Relaxed structures: P4/mmm BaNb7O9(001) on P63mc BeO(10-10)

2 cells of BaNb7O9(001) on 3 of BeO(10-10), with [100] along [0001]; the film is strained by +4.2% and −3.8% in the plane and +0.2% along its normal. The learned potential PET-MAD placed the film on the substrate, for up to three pairs of terminations. DFT then relaxed up to 6 Å on each side of the interface, with the rest of the substrate held and the rest of the film rigid, and the same atoms of each slab alone.

The interface (2 Ba, 42 Be, 14 Nb and 60 O atoms), relaxed in r2SCAN+rVV10:
118
Lattice="0 4.3662 0 -8.0661 0 0 0 0 40.32" pbc="T T F"
O -5.379 2.743 6.621
O -2.69 2.743 6.621
O -0.001 2.743 6.621
Be -5.379 4.226 6.844
Be -2.69 4.226 6.844
Be -0.002 4.226 6.844
O -6.724 0.538 7.321
O -4.035 0.538 7.321
O -1.346 0.538 7.321
Be -6.723 2.197 7.255
Be -4.034 2.197 7.255
Be -1.345 2.197 7.255
O -6.723 2.722 8.913
O -4.034 2.722 8.913
O -1.345 2.722 8.913
Be -6.722 4.351 8.944
Be -4.033 4.351 8.944
Be -1.344 4.351 8.944
O -5.377 0.537 9.672
O -2.689 0.537 9.672
O 0 0.537 9.672
Be -5.378 2.193 9.665
Be -2.689 2.193 9.665
Be -0.001 2.193 9.665
Be -5.377 0 11.226
Be -2.689 0 11.226
Be 0 0 11.226
O -5.377 2.716 11.226
O -2.689 2.716 11.226
O 0 2.716 11.226
O -6.722 0.533 12.003
O -4.033 0.533 12.003
O -1.344 0.533 12.003
Be -6.722 2.183 12.003
Be -4.033 2.183 12.003
Be -1.344 2.183 12.003
Be -6.722 0 13.555
Be -4.033 0 13.555
Be -1.344 0 13.555
O -6.722 2.716 13.555
O -4.033 2.716 13.555
O -1.344 2.716 13.555
O -5.377 0.533 14.331
O -2.689 0.533 14.331
O 0 0.533 14.331
Be -5.377 2.183 14.331
Be -2.689 2.183 14.331
Be 0 2.183 14.331
Be -5.377 0 15.883
Be -2.689 0 15.883
Be 0 0 15.883
O -5.377 2.716 15.883
O -2.689 2.716 15.883
O 0 2.716 15.883
O -6.722 0.533 16.66
O -4.033 0.533 16.66
O -1.344 0.533 16.66
Be -6.722 2.183 16.66
Be -4.033 2.183 16.66
Be -1.344 2.183 16.66
Be -6.722 0.003 18.2
Be -4.017 0.004 18.209
Be -1.36 0.003 18.208
O -6.722 2.714 18.216
O -4.008 2.72 18.235
O -1.371 2.719 18.236
O -5.366 0.539 18.935
O -0.013 0.539 18.935
Be -5.338 2.177 18.947
Be -0.04 2.178 18.948
O -2.688 0.529 18.988
Be -2.69 2.174 19.102
Be -5.33 0.008 20.499
Be -0.048 0.008 20.499
O -5.379 2.732 20.537
O 0.001 2.732 20.54
Be -2.688 0.001 20.552
O -2.689 2.713 20.764
Be -6.722 2.07 20.873
O -6.722 0.584 21.113
O -4.051 0.531 21.255
O -1.327 0.529 21.258
Be -4.159 2.098 21.509
Be -1.224 2.098 21.511
O -4.578 2.325 23.167
O -0.814 2.326 23.17
Ba -2.701 4.344 23.42
Ba -6.742 4.272 23.451
O -6.734 2.135 25.221
O -4.73 0.001 25.272
O -0.675 0.002 25.275
Nb -4.705 2.191 25.309
O -2.701 2.155 25.275
Nb -0.697 2.191 25.313
Nb -6.734 2.176 27.343
Nb -4.718 4.341 27.343
Nb -0.685 4.341 27.345
Nb -2.703 2.178 27.357
O -6.735 4.36 27.392
O -2.702 4.362 27.393
Nb -4.718 2.183 29.431
Nb -0.684 2.183 29.431
O -6.735 2.173 29.474
O -2.702 2.173 29.474
O -4.721 4.365 29.458
O -0.688 4.365 29.458
O -6.735 4.362 31.493
O -2.702 4.362 31.493
Nb -6.734 2.179 31.641
Nb -2.701 2.179 31.641
Nb -4.718 4.339 31.672
Nb -0.685 4.339 31.672
Nb -4.717 2.191 33.557
Nb -0.684 2.191 33.557
O -6.735 2.17 33.712
O -2.702 2.17 33.712
O -4.72 4.356 33.664
O -0.687 4.356 33.664

The strained slab of P4/mmm BaNb7O9(001) alone (2 Ba, 14 Nb and 18 O atoms), relaxed in r2SCAN+rVV10:
34
Lattice="0 4.3662 0 -8.0661 0 0 0 0 24" pbc="T T F"
O -4.724 2.2 6.77
O -0.691 2.205 6.77
Ba -6.74 4.319 6.899
Ba -2.708 4.319 6.899
O -6.74 2.15 8.743
O -2.707 2.15 8.743
O -4.723 4.345 8.737
O -0.69 4.347 8.736
Nb -4.724 2.162 8.822
Nb -0.691 2.164 8.822
Nb -6.74 2.161 10.86
Nb -2.707 2.161 10.86
O -6.74 4.344 10.889
Nb -4.724 4.333 10.851
O -2.707 4.344 10.889
Nb -0.691 4.333 10.851
Nb -4.722 2.166 12.933
Nb -0.689 2.166 12.933
O -6.74 2.157 12.975
O -2.707 2.157 12.975
O -4.726 4.348 12.959
O -0.693 4.348 12.959
O -6.74 4.346 14.994
O -2.707 4.346 14.994
Nb -6.739 2.162 15.142
Nb -2.706 2.162 15.142
Nb -4.722 4.322 15.173
Nb -0.689 4.322 15.173
Nb -4.722 2.174 17.059
Nb -0.689 2.174 17.059
O -6.74 2.153 17.213
O -2.707 2.153 17.213
O -4.725 4.34 17.165
O -0.692 4.34 17.165

The interface (2 Ba, 42 Be, 14 Nb and 60 O atoms), relaxed in r2SCAN+rVV10:
118
Lattice="0 4.3662 0 -8.0661 0 0 0 0 40.32" pbc="T T F"
O -5.379 2.743 6.606
O -2.69 2.743 6.606
O -0.001 2.743 6.606
Be -5.379 4.226 6.829
Be -2.69 4.226 6.829
Be -0.002 4.226 6.829
Be -6.723 2.197 7.24
Be -4.034 2.197 7.24
Be -1.345 2.197 7.24
O -6.724 0.538 7.306
O -4.035 0.538 7.306
O -1.346 0.538 7.306
O -6.723 2.722 8.898
O -4.034 2.722 8.898
O -1.345 2.722 8.898
Be -6.722 4.351 8.929
Be -4.033 4.351 8.929
Be -1.344 4.351 8.929
Be -5.378 2.193 9.65
Be -2.689 2.193 9.65
Be -0.001 2.193 9.65
O -5.377 0.537 9.657
O -2.689 0.537 9.657
O 0 0.537 9.657
Be -5.377 0 11.211
Be -2.689 0 11.211
Be 0 0 11.211
O -5.377 2.716 11.211
O -2.689 2.716 11.211
O 0 2.716 11.211
O -6.722 0.533 11.987
O -4.033 0.533 11.987
O -1.344 0.533 11.987
Be -6.722 2.183 11.987
Be -4.033 2.183 11.987
Be -1.344 2.183 11.987
Be -6.722 0 13.54
Be -4.033 0 13.54
Be -1.344 0 13.54
O -6.722 2.716 13.54
O -4.033 2.716 13.54
O -1.344 2.716 13.54
O -5.377 0.533 14.316
O -2.689 0.533 14.316
O 0 0.533 14.316
Be -5.377 2.183 14.316
Be -2.689 2.183 14.316
Be 0 2.183 14.316
Be -5.377 0 15.868
Be -2.689 0 15.868
Be 0 0 15.868
O -5.377 2.716 15.868
O -2.689 2.716 15.868
O 0 2.716 15.868
O -6.722 0.533 16.644
O -4.033 0.533 16.644
O -1.344 0.533 16.644
Be -6.722 2.183 16.644
Be -4.033 2.183 16.644
Be -1.344 2.183 16.644
Be -6.704 0.008 18.186
Be -4.034 0.006 18.217
Be -1.361 0.008 18.185
O -6.702 2.722 18.199
O -4.035 2.718 18.224
O -1.363 2.722 18.199
O -8.065 0.548 18.887
Be -8.065 2.185 18.904
O -5.373 0.531 18.988
O -2.694 0.532 18.981
Be -5.362 2.175 19.006
Be -2.707 2.175 18.999
Be -0.001 0.032 20.419
O -0.001 2.754 20.465
Be -5.401 0 20.595
Be -2.664 0.001 20.585
O -5.384 2.713 20.634
O -2.685 2.715 20.622
Be -6.768 2.119 21.128
Be -1.305 2.115 21.104
O -6.793 0.587 21.176
O -1.277 0.59 21.166
O -4.03 0.512 21.291
Be -4.03 2.122 21.467
O -8.023 2.291 23.176
O -4.007 2.268 23.164
Nb -8.034 0.205 23.275
O -6.02 4.296 23.423
O -1.982 4.29 23.424
Nb -4.003 0.135 23.473
Nb -8.035 2.196 25.271
Nb -6.075 0.109 25.423
Nb -1.93 0.109 25.425
Nb -4.002 2.217 25.36
O -6.026 2.282 25.464
O -1.978 2.282 25.463
O -6.022 0.023 27.536
O -1.983 0.022 27.536
Nb -4.003 0.121 27.454
Nb -8.036 0.188 27.545
O -8.035 2.311 27.499
O -4.004 2.283 27.482
Nb -6.018 0.077 29.633
Nb -1.985 0.077 29.633
Nb -8.037 2.246 29.638
Nb -4.004 2.246 29.638
O -6.022 2.26 29.567
O -1.988 2.26 29.567
Nb -8.038 0.081 31.635
Nb -4.005 0.081 31.635
O -6.021 0.081 31.743
O -1.988 0.081 31.743
O -8.037 2.263 31.741
O -4.004 2.263 31.741
Ba -6.02 2.263 33.574
Ba -1.986 2.263 33.574
O -8.043 0.082 33.683
O -4.01 0.082 33.683

The strained slab of P4/mmm BaNb7O9(001) alone (2 Ba, 14 Nb and 18 O atoms), relaxed in r2SCAN+rVV10:
34
Lattice="0 4.3662 0 -8.0661 0 0 0 0 24" pbc="T T F"
O -6.039 0.126 6.83
O -2.006 0.126 6.83
O -8.055 2.309 6.869
O -4.022 2.309 6.869
Nb -8.056 0.139 6.952
Nb -4.023 0.139 6.952
Nb -6.039 0.132 8.903
Nb -2.006 0.132 8.903
Nb -8.056 2.304 8.862
Nb -4.022 2.305 8.863
O -6.039 2.316 9.022
O -2.006 2.316 9.022
O -6.039 0.122 11.038
O -2.006 0.122 11.038
Nb -8.056 0.144 11.056
Nb -4.022 0.145 11.055
O -8.056 2.321 11.055
O -4.023 2.321 11.054
O -6.041 2.319 13.094
O -2.008 2.319 13.094
Nb -6.037 0.136 13.16
Nb -2.004 0.136 13.16
Nb -8.056 2.305 13.166
Nb -4.024 2.305 13.166
Nb -8.058 0.14 15.163
Nb -4.025 0.14 15.163
O -6.041 0.14 15.271
O -2.008 0.14 15.271
O -8.057 2.322 15.268
O -4.024 2.322 15.268
Ba -6.039 2.321 17.102
Ba -2.006 2.321 17.102
O -8.063 0.141 17.21
O -4.03 0.141 17.21
